Relaxed structures from a DFT study of interstitial F at the coincidence interface of Si-terminated CoSi2(111) with two sheets of graphene

They can include metastable forms and reference structures, such as a clean host or a free molecule. Learned potentials proposed many of the starting structures, and made any amorphous part.

A periodic cell (C84Co36FSi72), relaxed in r2SCAN+rVV10 with the first 69 atoms held:
193
Lattice="5.6295 9.7506 0 -11.259 0 0 0 0 20.6422" pbc="T T T"
C -9.938 0.454 15.361
C -2.432 0.453 15.366
C -4.844 0.918 15.366
C -1.091 0.918 15.361
C -7.257 1.382 15.364
C -3.504 1.382 15.369
C -9.669 1.847 15.358
C -5.916 1.847 15.364
C -8.33 2.31 15.364
C -0.823 2.311 15.358
C -3.235 2.775 15.366
C 0.517 2.775 15.361
C -5.648 3.239 15.358
C -1.894 3.239 15.364
C -8.061 3.704 15.366
C -4.308 3.704 15.361
C -6.72 4.168 15.361
C 0.786 4.169 15.366
C -1.627 4.632 15.364
C 2.126 4.632 15.369
C -4.04 5.097 15.358
C -0.287 5.098 15.364
C -6.452 5.561 15.358
C -2.7 5.56 15.364
C -5.112 6.025 15.361
C 2.394 6.025 15.366
C -0.019 6.489 15.358
C 3.735 6.489 15.364
C -2.432 6.954 15.366
C 1.321 6.954 15.361
C -4.844 7.419 15.366
C -1.091 7.419 15.361
C -3.504 7.883 15.369
C 4.002 7.883 15.364
C -5.916 8.348 15.364
C 1.59 8.347 15.358
C -0.823 8.812 15.358
C 2.929 8.811 15.364
C -3.236 9.276 15.366
C 0.517 9.275 15.361
C -1.895 9.74 15.364
C 5.611 9.74 15.358
Si -9.134 0.296 18.769
Si -5.378 0.299 18.769
Si -1.629 0.3 18.769
Si -3.504 3.547 18.769
Si 0.252 3.55 18.769
Si -7.258 3.551 18.769
Si -5.378 6.8 18.769
Si -1.629 6.801 18.769
Si 2.125 6.797 18.769
Co -9.133 2.464 19.424
Co -5.382 2.466 19.424
Co -1.626 2.467 19.424
Co -7.255 5.717 19.424
Co -3.503 5.714 19.424
Co 0.248 5.716 19.424
Co -5.382 8.966 19.424
Co -1.626 8.968 19.424
Co 2.126 8.964 19.424
Si -7.257 1.382 20.189
Si -3.504 1.382 20.186
Si 0.249 1.382 20.189
Si -5.38 4.632 20.189
Si -1.627 4.632 20.189
Si 2.126 4.632 20.186
Si -3.504 7.883 20.186
Si 0.249 7.883 20.189
Si 4.002 7.883 20.189
Si -9.133 2.462 1.059
Si -5.384 2.462 1.059
Si -1.628 2.46 1.063
Si -7.257 5.716 1.064
Si -3.508 5.715 1.063
Si 0.252 5.716 1.063
Si -5.384 8.963 1.064
Si -1.628 8.966 1.059
Si 2.126 8.963 1.064
Co -7.258 1.38 1.834
Co -3.504 1.378 1.839
Co 0.248 1.377 1.841
Co -5.383 4.632 1.841
Co -1.627 4.631 1.831
Co 2.128 4.632 1.839
Co -3.507 7.882 1.839
Co 0.251 7.883 1.84
Co 4.002 7.881 1.846
Si -9.132 0.298 2.563
Si -5.382 0.299 2.564
Si -1.628 0.295 2.575
Si -7.257 3.546 2.564
Si -3.503 3.547 2.554
Si 0.249 3.548 2.554
Si -5.383 6.798 2.575
Si -1.628 6.798 2.554
Si 2.127 6.798 2.575
Si -7.268 1.369 4.117
Si -3.507 1.367 4.132
Si 0.229 1.368 4.133
Si -5.388 4.626 4.134
Si -1.639 4.618 4.121
Si 2.111 4.626 4.132
Si -3.52 7.862 4.132
Si 0.243 7.861 4.133
Si 3.991 7.869 4.144
Co -1.639 6.773 4.85
Co -9.154 0.28 4.861
Co -5.383 0.279 4.863
Co -1.639 0.284 4.886
Co -7.269 3.545 4.864
Co -3.506 3.54 4.851
Co 0.228 3.541 4.851
Co -5.393 6.786 4.886
Co 2.115 6.785 4.885
Si -9.149 2.454 5.566
Si -5.388 2.454 5.567
Si -1.638 2.452 5.632
Si -7.268 5.706 5.646
Si -3.515 5.701 5.632
Si 0.238 5.702 5.632
Si -1.639 8.948 5.564
Si 2.118 8.95 5.645
Si -5.396 8.95 5.644
Si -3.484 3.55 7.143
Si 0.209 3.551 7.142
Si -1.638 6.748 7.141
Si -9.165 0.272 7.163
Si -5.371 0.272 7.164
Si -1.638 0.284 7.185
Si -7.267 3.558 7.165
Si -5.391 6.784 7.185
Si 2.114 6.783 7.184
Co -9.174 2.466 7.803
Co -5.362 2.467 7.802
Co -1.639 8.914 7.799
Co -1.638 2.453 7.922
Co -7.268 5.705 7.941
Co -3.512 5.697 7.92
Co 0.235 5.698 7.921
Co -5.396 8.948 7.939
Co 2.118 8.947 7.94
Si -7.269 1.366 8.36
Si -3.521 1.382 8.543
Si 0.244 1.383 8.544
Si -5.38 4.604 8.544
Si 2.103 4.603 8.543
Si -3.499 7.863 8.541
Si 0.22 7.863 8.543
Si -1.639 4.616 8.588
Si 3.991 7.867 8.589
F -7.257 1.348 9.951
C -2.455 0.466 12.034
C -2.185 1.859 12.033
C -0.845 2.323 12.036
C -3.259 2.787 12.048
C -0.576 3.715 12.026
C -2.991 4.18 12.026
C 0.764 4.179 12.047
C -1.649 4.644 12.011
C -4.062 5.108 12.036
C 1.031 5.573 12.032
C -1.381 6.039 12.026
C 2.372 6.036 12.033
C -3.794 6.501 12.033
C -0.041 6.502 12.036
C -6.206 6.965 12.023
C -2.454 6.968 12.048
C -4.865 7.431 12.034
C 2.639 7.43 12.023
C 3.98 7.895 12.016
C 4.248 9.289 12.023
C -3.796 0.002 12.071
C -0.041 0.001 12.055
C -4.869 0.929 12.146
C 0.229 1.395 12.072
C -9.689 1.858 12.144
C -4.6 2.322 12.115
C -5.672 3.25 12.143
C 1.837 3.251 12.113
C -8.081 3.714 12.141
C -5.403 4.643 12.071
C -7.814 5.108 12.068
C -6.475 5.573 12.054
C 0.226 7.896 12.074
C -2.186 8.361 12.116
C 1.567 8.359 12.056
C -4.597 8.825 12.07
C -0.846 8.826 12.147
C -3.258 9.29 12.144
C -6.207 0.466 12.231
C -8.619 0.931 12.228
C -7.011 2.787 12.225
C -7.279 1.395 12.299

A periodic cell (C84Co36FSi72), relaxed in r2SCAN+rVV10 with the first 69 atoms held:
193
Lattice="5.6295 9.7506 0 -11.259 0 0 0 0 20.6422" pbc="T T T"
C -9.938 0.454 15.361
C -2.432 0.453 15.366
C -4.844 0.918 15.366
C -1.091 0.918 15.361
C -7.257 1.382 15.364
C -3.504 1.382 15.369
C -9.669 1.847 15.358
C -5.916 1.847 15.364
C -8.33 2.31 15.364
C -0.823 2.311 15.358
C -3.235 2.775 15.366
C 0.517 2.775 15.361
C -5.648 3.239 15.358
C -1.894 3.239 15.364
C -8.061 3.704 15.366
C -4.308 3.704 15.361
C -6.72 4.168 15.361
C 0.786 4.169 15.366
C -1.627 4.632 15.364
C 2.126 4.632 15.369
C -4.04 5.097 15.358
C -0.287 5.098 15.364
C -6.452 5.561 15.358
C -2.7 5.56 15.364
C -5.112 6.025 15.361
C 2.394 6.025 15.366
C -0.019 6.489 15.358
C 3.735 6.489 15.364
C -2.432 6.954 15.366
C 1.321 6.954 15.361
C -4.844 7.419 15.366
C -1.091 7.419 15.361
C -3.504 7.883 15.369
C 4.002 7.883 15.364
C -5.916 8.348 15.364
C 1.59 8.347 15.358
C -0.823 8.812 15.358
C 2.929 8.811 15.364
C -3.236 9.276 15.366
C 0.517 9.275 15.361
C -1.895 9.74 15.364
C 5.611 9.74 15.358
Si -9.134 0.296 18.769
Si -5.378 0.299 18.769
Si -1.629 0.3 18.769
Si -3.504 3.547 18.769
Si 0.252 3.55 18.769
Si -7.258 3.551 18.769
Si -5.378 6.8 18.769
Si -1.629 6.801 18.769
Si 2.125 6.797 18.769
Co -9.133 2.464 19.424
Co -5.382 2.466 19.424
Co -1.626 2.467 19.424
Co -7.255 5.717 19.424
Co -3.503 5.714 19.424
Co 0.248 5.716 19.424
Co -5.382 8.966 19.424
Co -1.626 8.968 19.424
Co 2.126 8.964 19.424
Si -7.257 1.382 20.189
Si -3.504 1.382 20.186
Si 0.249 1.382 20.189
Si -5.38 4.632 20.189
Si -1.627 4.632 20.189
Si 2.126 4.632 20.186
Si -3.504 7.883 20.186
Si 0.249 7.883 20.189
Si 4.002 7.883 20.189
Si -9.135 2.458 1.063
Si -5.382 2.458 1.064
Si -1.629 2.459 1.068
Si -7.258 5.713 1.065
Si -3.504 5.712 1.065
Si 0.246 5.713 1.065
Si -5.381 8.961 1.067
Si -1.629 8.963 1.067
Si 2.122 8.961 1.067
Co -7.258 1.378 1.84
Co -3.507 1.374 1.843
Co 0.249 1.375 1.844
Co -5.38 4.629 1.835
Co -1.628 4.628 1.84
Co 2.124 4.629 1.833
Co -3.504 7.878 1.841
Co 0.247 7.878 1.844
Co 4.001 7.879 1.839
Si -9.132 0.292 2.582
Si -5.385 0.293 2.584
Si -1.629 0.293 2.576
Si -7.258 3.546 2.557
Si -3.505 3.543 2.564
Si 0.249 3.544 2.563
Si -5.382 6.795 2.569
Si -1.629 6.794 2.578
Si 2.126 6.795 2.569
Si -7.269 1.359 4.135
Si -3.521 1.353 4.143
Si 0.24 1.353 4.143
Si -5.389 4.616 4.132
Si -1.642 4.616 4.139
Si 2.107 4.616 4.13
Si -3.514 7.861 4.142
Si 0.232 7.862 4.144
Si 3.989 7.864 4.136
Co -7.27 3.534 4.848
Co -9.138 0.27 4.887
Co -5.403 0.27 4.889
Co -1.641 0.274 4.88
Co -3.514 3.524 4.86
Co 0.231 3.525 4.858
Co -5.392 6.782 4.868
Co -1.641 6.78 4.884
Co 2.111 6.782 4.868
Si -9.143 2.447 5.618
Si -5.398 2.447 5.622
Si -1.64 2.443 5.644
Si -7.27 5.703 5.626
Si -3.52 5.691 5.639
Si 0.238 5.692 5.638
Si -5.392 8.944 5.651
Si -1.64 8.933 5.676
Si 2.111 8.944 5.652
Si -7.271 3.584 7.127
Si -9.141 0.279 7.17
Si -5.401 0.278 7.174
Si -1.641 0.27 7.181
Si -3.518 3.518 7.156
Si 0.234 3.52 7.155
Si -5.398 6.771 7.163
Si -1.641 6.769 7.181
Si 2.116 6.772 7.163
Co -9.138 2.447 7.892
Co -5.407 2.446 7.897
Co -1.642 2.439 7.93
Co -7.271 5.712 7.917
Co -3.518 5.669 7.922
Co 0.235 5.671 7.921
Co -5.387 8.951 7.942
Co 2.106 8.95 7.942
Co -1.643 8.893 7.976
Si -7.275 1.485 8.541
Si -3.524 1.376 8.567
Si 0.24 1.377 8.566
Si -5.404 4.602 8.574
Si -1.642 4.59 8.587
Si 2.119 4.602 8.572
Si -3.576 7.795 8.554
Si 0.291 7.797 8.557
Si 3.988 7.863 8.598
F -7.29 0.319 9.729
C -0.008 0.019 12.039
C -2.421 0.484 12.026
C 0.26 1.412 12.044
C -2.153 1.877 12.024
C -0.813 2.341 12.024
C -3.226 2.805 12.029
C -0.544 3.733 12.016
C -2.958 4.198 12.017
C 0.796 4.198 12.026
C -5.37 4.662 12.036
C -1.617 4.662 12.01
C -7.782 5.127 12.03
C -4.029 5.127 12.026
C -6.442 5.591 12.027
C 1.063 5.591 12.023
C -1.348 6.056 12.028
C 2.404 6.055 12.02
C -3.761 6.519 12.032
C -0.009 6.519 12.037
C -6.173 6.983 12.016
C -2.421 6.985 12.047
C -4.833 7.448 12.032
C 2.671 7.448 12.02
C 4.013 7.912 12.011
C 1.601 8.377 12.048
C 4.281 9.306 12.018
C -3.761 0.019 12.053
C -6.172 0.484 12.145
C -8.587 0.949 12.126
C -4.834 0.947 12.092
C -7.246 1.414 12.149
C -9.658 1.877 12.078
C -4.566 2.341 12.065
C -6.978 2.805 12.095
C -5.637 3.269 12.068
C 1.869 3.269 12.056
C -8.051 3.734 12.06
C 0.259 7.913 12.066
C -2.153 8.378 12.094
C -4.565 8.841 12.055
C -0.812 8.842 12.116
C -3.226 9.306 12.1

A periodic cell (C84Co36FSi72), relaxed in r2SCAN+rVV10 with the first 69 atoms held:
193
Lattice="5.6295 9.7506 0 -11.259 0 0 0 0 20.6422" pbc="T T T"
C -9.938 0.454 15.361
C -2.432 0.453 15.366
C -4.844 0.918 15.366
C -1.091 0.918 15.361
C -7.257 1.382 15.364
C -3.504 1.382 15.369
C -9.669 1.847 15.358
C -5.916 1.847 15.364
C -8.33 2.31 15.364
C -0.823 2.311 15.358
C -3.235 2.775 15.366
C 0.517 2.775 15.361
C -5.648 3.239 15.358
C -1.894 3.239 15.364
C -8.061 3.704 15.366
C -4.308 3.704 15.361
C -6.72 4.168 15.361
C 0.786 4.169 15.366
C -1.627 4.632 15.364
C 2.126 4.632 15.369
C -4.04 5.097 15.358
C -0.287 5.098 15.364
C -6.452 5.561 15.358
C -2.7 5.56 15.364
C -5.112 6.025 15.361
C 2.394 6.025 15.366
C -0.019 6.489 15.358
C 3.735 6.489 15.364
C -2.432 6.954 15.366
C 1.321 6.954 15.361
C -4.844 7.419 15.366
C -1.091 7.419 15.361
C -3.504 7.883 15.369
C 4.002 7.883 15.364
C -5.916 8.348 15.364
C 1.59 8.347 15.358
C -0.823 8.812 15.358
C 2.929 8.811 15.364
C -3.236 9.276 15.366
C 0.517 9.275 15.361
C -1.895 9.74 15.364
C 5.611 9.74 15.358
Si -9.134 0.296 18.769
Si -5.378 0.299 18.769
Si -1.629 0.3 18.769
Si -3.504 3.547 18.769
Si 0.252 3.55 18.769
Si -7.258 3.551 18.769
Si -5.378 6.8 18.769
Si -1.629 6.801 18.769
Si 2.125 6.797 18.769
Co -9.133 2.464 19.424
Co -5.382 2.466 19.424
Co -1.626 2.467 19.424
Co -7.255 5.717 19.424
Co -3.503 5.714 19.424
Co 0.248 5.716 19.424
Co -5.382 8.966 19.424
Co -1.626 8.968 19.424
Co 2.126 8.964 19.424
Si -7.257 1.382 20.189
Si -3.504 1.382 20.186
Si 0.249 1.382 20.189
Si -5.38 4.632 20.189
Si -1.627 4.632 20.189
Si 2.126 4.632 20.186
Si -3.504 7.883 20.186
Si 0.249 7.883 20.189
Si 4.002 7.883 20.189
Si -9.135 2.464 1.067
Si -5.382 2.464 1.063
Si -1.628 2.464 1.063
Si -7.259 5.719 1.065
Si -3.505 5.718 1.064
Si 0.249 5.718 1.065
Si -5.383 8.967 1.066
Si -1.627 8.967 1.066
Si 2.124 8.967 1.066
Co -7.256 1.381 1.844
Co -3.505 1.384 1.837
Co 0.247 1.38 1.844
Co -5.382 4.635 1.835
Co -1.627 4.635 1.835
Co 2.126 4.635 1.838
Co -3.504 7.885 1.837
Co 0.249 7.884 1.843
Co 4.001 7.884 1.844
Si -9.134 0.299 2.576
Si -5.378 0.3 2.582
Si -1.631 0.3 2.582
Si -7.257 3.55 2.562
Si -3.504 3.552 2.556
Si 0.249 3.55 2.562
Si -5.379 6.802 2.569
Si -1.629 6.802 2.569
Si 2.125 6.8 2.579
Si -7.265 1.368 4.142
Si -3.515 1.374 4.132
Si 0.234 1.368 4.143
Si -5.398 4.631 4.131
Si -1.634 4.631 4.131
Si 2.113 4.632 4.137
Si -3.516 7.878 4.135
Si 0.24 7.876 4.143
Si 3.987 7.876 4.143
Co -3.516 3.551 4.846
Co -9.145 0.289 4.88
Co -5.384 0.286 4.887
Co -1.648 0.286 4.886
Co -7.274 3.541 4.857
Co 0.242 3.541 4.858
Co -5.394 6.798 4.868
Co -1.638 6.797 4.868
Co 2.114 6.797 4.885
Si -9.145 2.459 5.643
Si -5.389 2.464 5.615
Si -1.642 2.463 5.614
Si -7.266 5.708 5.638
Si -3.515 5.72 5.625
Si 0.235 5.708 5.639
Si -5.393 8.961 5.651
Si -1.637 8.96 5.651
Si 2.114 8.951 5.675
Si -3.515 3.608 7.125
Si -9.144 0.29 7.181
Si -5.386 0.3 7.171
Si -1.644 0.299 7.17
Si -7.271 3.54 7.153
Si 0.241 3.541 7.153
Si -5.389 6.792 7.164
Si -1.641 6.791 7.164
Si 2.115 6.791 7.182
Co -9.145 2.458 7.929
Co -5.384 2.47 7.887
Co -1.648 2.47 7.886
Co -7.27 5.691 7.921
Co -3.516 5.733 7.917
Co 0.238 5.692 7.922
Co -5.399 8.972 7.942
Co -1.632 8.971 7.942
Co 2.115 8.918 7.974
Si -3.516 1.513 8.521
Si -7.262 1.397 8.57
Si 0.23 1.399 8.565
Si -5.384 4.622 8.572
Si -1.648 4.622 8.577
Si 2.113 4.61 8.579
Si 0.183 7.818 8.558
Si 4.046 7.817 8.562
Si -3.516 7.883 8.589
F -3.514 0.378 9.729
C -8.614 0.857 12.023
C -7.273 1.321 12.039
C 0.233 1.321 12.047
C -9.686 1.786 12.024
C -7.005 2.715 12.034
C -9.418 3.178 12.016
C -5.665 3.177 12.05
C -8.078 3.643 12.017
C -0.572 3.642 12.024
C -2.985 4.106 12.033
C 0.768 4.107 12.015
C -5.397 4.571 12.028
C -1.644 4.571 12.018
C -7.81 5.037 12.022
C -4.056 5.035 12.024
C -6.47 5.5 12.025
C 1.036 5.5 12.027
C -1.375 5.965 12.017
C 2.377 5.965 12.035
C -3.788 6.428 12.015
C -0.036 6.429 12.037
C -6.201 6.892 12.033
C -2.448 6.893 12.017
C -4.861 7.357 12.024
C -2.18 8.286 12.03
C -4.594 8.75 12.029
C -3.253 9.215 12.023
C -6.2 0.392 12.084
C -4.861 0.855 12.142
C -2.18 1.784 12.107
C -4.594 2.248 12.094
C -0.841 2.249 12.058
C -3.253 2.713 12.078
C 2.644 7.358 12.075
C 0.232 7.822 12.075
C 3.985 7.822 12.069
C 1.573 8.287 12.122
C -0.84 8.75 12.067
C 4.253 9.216 12.101
C -5.666 9.678 12.058
C -2.448 0.392 12.162
C 1.841 9.678 12.185

A periodic cell (C84Co36FSi72), relaxed in r2SCAN+rVV10 with the first 69 atoms held:
193
Lattice="5.6295 9.7506 0 -11.259 0 0 0 0 20.6422" pbc="T T T"
C -9.938 0.454 15.361
C -2.432 0.453 15.366
C -4.844 0.918 15.366
C -1.091 0.918 15.361
C -7.257 1.382 15.364
C -3.504 1.382 15.369
C -9.669 1.847 15.358
C -5.916 1.847 15.364
C -8.33 2.31 15.364
C -0.823 2.311 15.358
C -3.235 2.775 15.366
C 0.517 2.775 15.361
C -5.648 3.239 15.358
C -1.894 3.239 15.364
C -8.061 3.704 15.366
C -4.308 3.704 15.361
C -6.72 4.168 15.361
C 0.786 4.169 15.366
C -1.627 4.632 15.364
C 2.126 4.632 15.369
C -4.04 5.097 15.358
C -0.287 5.098 15.364
C -6.452 5.561 15.358
C -2.7 5.56 15.364
C -5.112 6.025 15.361
C 2.394 6.025 15.366
C -0.019 6.489 15.358
C 3.735 6.489 15.364
C -2.432 6.954 15.366
C 1.321 6.954 15.361
C -4.844 7.419 15.366
C -1.091 7.419 15.361
C -3.504 7.883 15.369
C 4.002 7.883 15.364
C -5.916 8.348 15.364
C 1.59 8.347 15.358
C -0.823 8.812 15.358
C 2.929 8.811 15.364
C -3.236 9.276 15.366
C 0.517 9.275 15.361
C -1.895 9.74 15.364
C 5.611 9.74 15.358
Si -9.134 0.296 18.769
Si -5.378 0.299 18.769
Si -1.629 0.3 18.769
Si -3.504 3.547 18.769
Si 0.252 3.55 18.769
Si -7.258 3.551 18.769
Si -5.378 6.8 18.769
Si -1.629 6.801 18.769
Si 2.125 6.797 18.769
Co -9.133 2.464 19.424
Co -5.382 2.466 19.424
Co -1.626 2.467 19.424
Co -7.255 5.717 19.424
Co -3.503 5.714 19.424
Co 0.248 5.716 19.424
Co -5.382 8.966 19.424
Co -1.626 8.968 19.424
Co 2.126 8.964 19.424
Si -7.257 1.382 20.189
Si -3.504 1.382 20.186
Si 0.249 1.382 20.189
Si -5.38 4.632 20.189
Si -1.627 4.632 20.189
Si 2.126 4.632 20.186
Si -3.504 7.883 20.186
Si 0.249 7.883 20.189
Si 4.002 7.883 20.189
Si -9.137 2.464 1.067
Si -5.385 2.465 1.065
Si -1.627 2.466 1.063
Si -7.26 5.713 1.065
Si -3.504 5.716 1.067
Si 0.247 5.714 1.066
Si -5.381 8.966 1.063
Si -1.631 8.967 1.067
Si 2.122 8.964 1.064
Co -7.259 1.382 1.843
Co -3.507 1.382 1.834
Co 0.247 1.381 1.838
Co -5.383 4.631 1.84
Co -1.626 4.632 1.843
Co 2.124 4.631 1.841
Co -3.504 7.885 1.842
Co 0.246 7.881 1.839
Co 4 7.881 1.836
Si -9.136 0.301 2.583
Si -5.383 0.297 2.569
Si -1.63 0.298 2.556
Si -7.26 3.548 2.577
Si -3.505 3.548 2.562
Si 0.249 3.546 2.582
Si -5.382 6.8 2.563
Si -1.629 6.799 2.575
Si 2.122 6.799 2.569
Si -7.274 1.375 4.143
Si -3.527 1.374 4.13
Si 0.235 1.373 4.133
Si -5.401 4.62 4.138
Si -1.635 4.623 4.142
Si 2.112 4.62 4.141
Si -3.515 7.88 4.141
Si 0.232 7.871 4.137
Si 3.985 7.865 4.131
Co -1.651 0.284 4.846
Co -9.147 0.3 4.888
Co -5.402 0.288 4.869
Co -7.276 3.537 4.883
Co -3.521 3.543 4.857
Co 0.243 3.536 4.886
Co -5.393 6.786 4.858
Co -1.641 6.79 4.88
Co 2.107 6.785 4.868
Si -5.394 2.455 5.638
Si -1.644 2.451 5.614
Si -7.272 5.709 5.637
Si -3.519 5.706 5.642
Si -5.401 8.958 5.617
Si 2.101 8.951 5.626
Si -9.14 2.461 5.675
Si 0.234 5.705 5.651
Si -1.644 8.957 5.652
Si -1.7 0.256 7.125
Si -9.158 0.292 7.172
Si -5.394 0.287 7.164
Si -7.272 3.54 7.18
Si -3.52 3.542 7.153
Si 0.229 3.531 7.168
Si -5.394 6.79 7.154
Si -1.642 6.789 7.18
Si 2.11 6.793 7.164
Co -1.65 2.442 7.886
Co -5.384 2.465 7.921
Co -7.258 5.713 7.92
Co -3.521 5.705 7.928
Co 0.225 5.693 7.941
Co 2.088 8.943 7.918
Co -5.411 8.96 7.89
Co -1.658 8.954 7.942
Co -9.114 2.478 7.974
Si 0.115 1.308 8.523
Si -7.197 1.353 8.561
Si -3.515 1.366 8.57
Si -5.384 4.63 8.579
Si -1.662 4.605 8.569
Si 2.132 4.7 8.555
Si -3.545 7.866 8.564
Si 0.225 7.868 8.591
Si 3.984 7.881 8.579
F -10.16 1.898 9.724
C -6.15 0.416 12.035
C -2.396 0.416 12.046
C -4.81 0.88 12.023
C -4.541 2.274 12.024
C -3.2 2.738 12.029
C -5.613 3.202 12.031
C -2.933 4.131 12.022
C -5.345 4.595 12.021
C -1.591 4.594 12.03
C -7.758 5.06 12.041
C -4.004 5.06 12.016
C -6.418 5.524 12.023
C 1.088 5.523 12.046
C -1.323 5.988 12.02
C 2.429 5.988 12.034
C -3.736 6.452 12.018
C 0.016 6.451 12.028
C -6.149 6.917 12.021
C -2.396 6.917 12.019
C -4.809 7.381 12.03
C 2.696 7.381 12.019
C 0.284 7.845 12.022
C 4.037 7.846 12.022
C -2.128 8.31 12.037
C 1.625 8.31 12.022
C -0.789 8.774 12.032
C 1.893 9.702 12.024
C -8.563 0.882 12.12
C -7.222 1.345 12.069
C -2.127 1.809 12.058
C -0.787 2.272 12.109
C -6.953 2.739 12.06
C -9.365 3.201 12.13
C -8.026 3.666 12.076
C -0.519 3.665 12.077
C 0.821 4.13 12.088
C -4.541 8.774 12.071
C -3.201 9.239 12.078
C 4.306 9.24 12.053
C -5.613 9.704 12.103
C 0.284 1.344 12.165
C -9.633 1.809 12.181

A periodic cell (C84Co36FSi72), relaxed in r2SCAN+rVV10 with the first 69 atoms held:
193
Lattice="5.6295 9.7506 0 -11.259 0 0 0 0 20.6422" pbc="T T T"
C -9.938 0.454 15.361
C -2.432 0.453 15.366
C -4.844 0.918 15.366
C -1.091 0.918 15.361
C -7.257 1.382 15.364
C -3.504 1.382 15.369
C -9.669 1.847 15.358
C -5.916 1.847 15.364
C -8.33 2.31 15.364
C -0.823 2.311 15.358
C -3.235 2.775 15.366
C 0.517 2.775 15.361
C -5.648 3.239 15.358
C -1.894 3.239 15.364
C -8.061 3.704 15.366
C -4.308 3.704 15.361
C -6.72 4.168 15.361
C 0.786 4.169 15.366
C -1.627 4.632 15.364
C 2.126 4.632 15.369
C -4.04 5.097 15.358
C -0.287 5.098 15.364
C -6.452 5.561 15.358
C -2.7 5.56 15.364
C -5.112 6.025 15.361
C 2.394 6.025 15.366
C -0.019 6.489 15.358
C 3.735 6.489 15.364
C -2.432 6.954 15.366
C 1.321 6.954 15.361
C -4.844 7.419 15.366
C -1.091 7.419 15.361
C -3.504 7.883 15.369
C 4.002 7.883 15.364
C -5.916 8.348 15.364
C 1.59 8.347 15.358
C -0.823 8.812 15.358
C 2.929 8.811 15.364
C -3.236 9.276 15.366
C 0.517 9.275 15.361
C -1.895 9.74 15.364
C 5.611 9.74 15.358
Si -9.134 0.296 18.769
Si -5.378 0.299 18.769
Si -1.629 0.3 18.769
Si -3.504 3.547 18.769
Si 0.252 3.55 18.769
Si -7.258 3.551 18.769
Si -5.378 6.8 18.769
Si -1.629 6.801 18.769
Si 2.125 6.797 18.769
Co -9.133 2.464 19.424
Co -5.382 2.466 19.424
Co -1.626 2.467 19.424
Co -7.255 5.717 19.424
Co -3.503 5.714 19.424
Co 0.248 5.716 19.424
Co -5.382 8.966 19.424
Co -1.626 8.968 19.424
Co 2.126 8.964 19.424
Si -7.257 1.382 20.189
Si -3.504 1.382 20.186
Si 0.249 1.382 20.189
Si -5.38 4.632 20.189
Si -1.627 4.632 20.189
Si 2.126 4.632 20.186
Si -3.504 7.883 20.186
Si 0.249 7.883 20.189
Si 4.002 7.883 20.189
Si -9.135 2.465 1.064
Si -5.386 2.465 1.063
Si -1.625 2.466 1.063
Si -7.26 5.713 1.064
Si -3.505 5.715 1.059
Si 0.249 5.713 1.064
Si -5.38 8.962 1.059
Si -1.631 8.962 1.059
Si 2.124 8.96 1.063
Co -7.26 1.381 1.842
Co -3.504 1.381 1.829
Co 0.251 1.381 1.841
Co -5.384 4.632 1.841
Co -1.626 4.632 1.841
Co 2.125 4.63 1.844
Co -3.505 7.88 1.833
Co 0.248 7.878 1.842
Co 4.001 7.878 1.842
Si -9.135 0.294 2.566
Si -5.381 0.297 2.555
Si -1.629 0.297 2.555
Si -7.26 3.548 2.575
Si -3.505 3.547 2.555
Si 0.25 3.548 2.575
Si -5.38 6.798 2.565
Si -1.63 6.799 2.566
Si 2.124 6.794 2.575
Si -7.267 1.375 4.135
Si -3.517 1.368 4.121
Si 0.233 1.375 4.134
Si -5.398 4.612 4.134
Si -1.635 4.612 4.134
Si 2.113 4.618 4.144
Si -3.516 7.868 4.118
Si 0.244 7.867 4.135
Si 3.981 7.868 4.134
Co -9.147 0.294 4.866
Co -5.385 0.29 4.853
Co -1.65 0.29 4.852
Co -7.271 3.535 4.886
Co -3.517 3.523 4.852
Co 0.237 3.535 4.886
Co -5.402 6.78 4.864
Co -1.632 6.779 4.866
Co 2.113 6.783 4.886
Si -9.146 2.455 5.647
Si -5.392 2.451 5.633
Si -1.64 2.451 5.633
Si -7.273 5.699 5.646
Si -3.517 5.697 5.569
Si 0.241 5.699 5.647
Si -5.397 8.953 5.568
Si -1.637 8.954 5.571
Si 2.113 8.952 5.633
Si -5.365 0.299 7.144
Si -1.67 0.3 7.143
Si -3.517 3.5 7.143
Si -9.145 0.305 7.168
Si -7.269 3.532 7.186
Si 0.235 3.533 7.185
Si -5.412 6.772 7.167
Si -1.62 6.771 7.169
Si 2.114 6.784 7.186
Co -3.517 5.665 7.806
Co -5.424 8.966 7.805
Co -1.612 8.965 7.808
Co -5.39 2.447 7.923
Co -1.644 2.447 7.923
Co -9.148 2.453 7.942
Co -7.273 5.696 7.94
Co 0.241 5.697 7.942
Co 2.112 8.953 7.922
Si -3.518 7.865 8.374
Si 0.224 1.353 8.545
Si -5.377 4.612 8.545
Si 0.23 7.882 8.547
Si 3.993 7.881 8.548
Si -7.259 1.354 8.55
Si -3.517 1.366 8.582
Si -1.657 4.613 8.55
Si 2.113 4.615 8.583
F -3.533 7.869 9.963
C -2.501 0.442 12.033
C -4.915 0.906 12.035
C -2.233 1.836 12.032
C -4.647 2.299 12.032
C -0.893 2.299 12.041
C -7.058 2.764 12.037
C -3.306 2.764 12.034
C -5.719 3.228 12.04
C 1.788 3.227 12.034
C -8.131 3.692 12.03
C -0.625 3.692 12.038
C 0.715 4.156 12.031
C -7.862 5.086 12.033
C 0.983 5.55 12.035
C 2.323 6.014 12.029
C 2.592 7.407 12.035
C 1.52 8.335 12.041
C 1.788 9.728 12.032
C -6.255 0.441 12.071
C -8.668 0.905 12.113
C -7.327 1.37 12.069
C 0.18 1.371 12.073
C -9.739 1.835 12.073
C -3.038 4.157 12.07
C -5.451 4.622 12.072
C -1.698 4.621 12.069
C -4.109 5.087 12.114
C -6.522 5.55 12.071
C -1.43 6.015 12.116
C -0.089 6.478 12.075
C -6.253 6.943 12.109
C 0.179 7.871 12.076
C 3.933 7.871 12.064
C -0.895 8.799 12.118
C 4.201 9.264 12.067
C 5.542 9.727 12.111
C -3.842 6.476 12.195
C -2.5 6.941 12.199
C -4.915 7.406 12.191
C -2.232 8.336 12.2
C -4.647 8.801 12.192
C -3.306 9.266 12.196
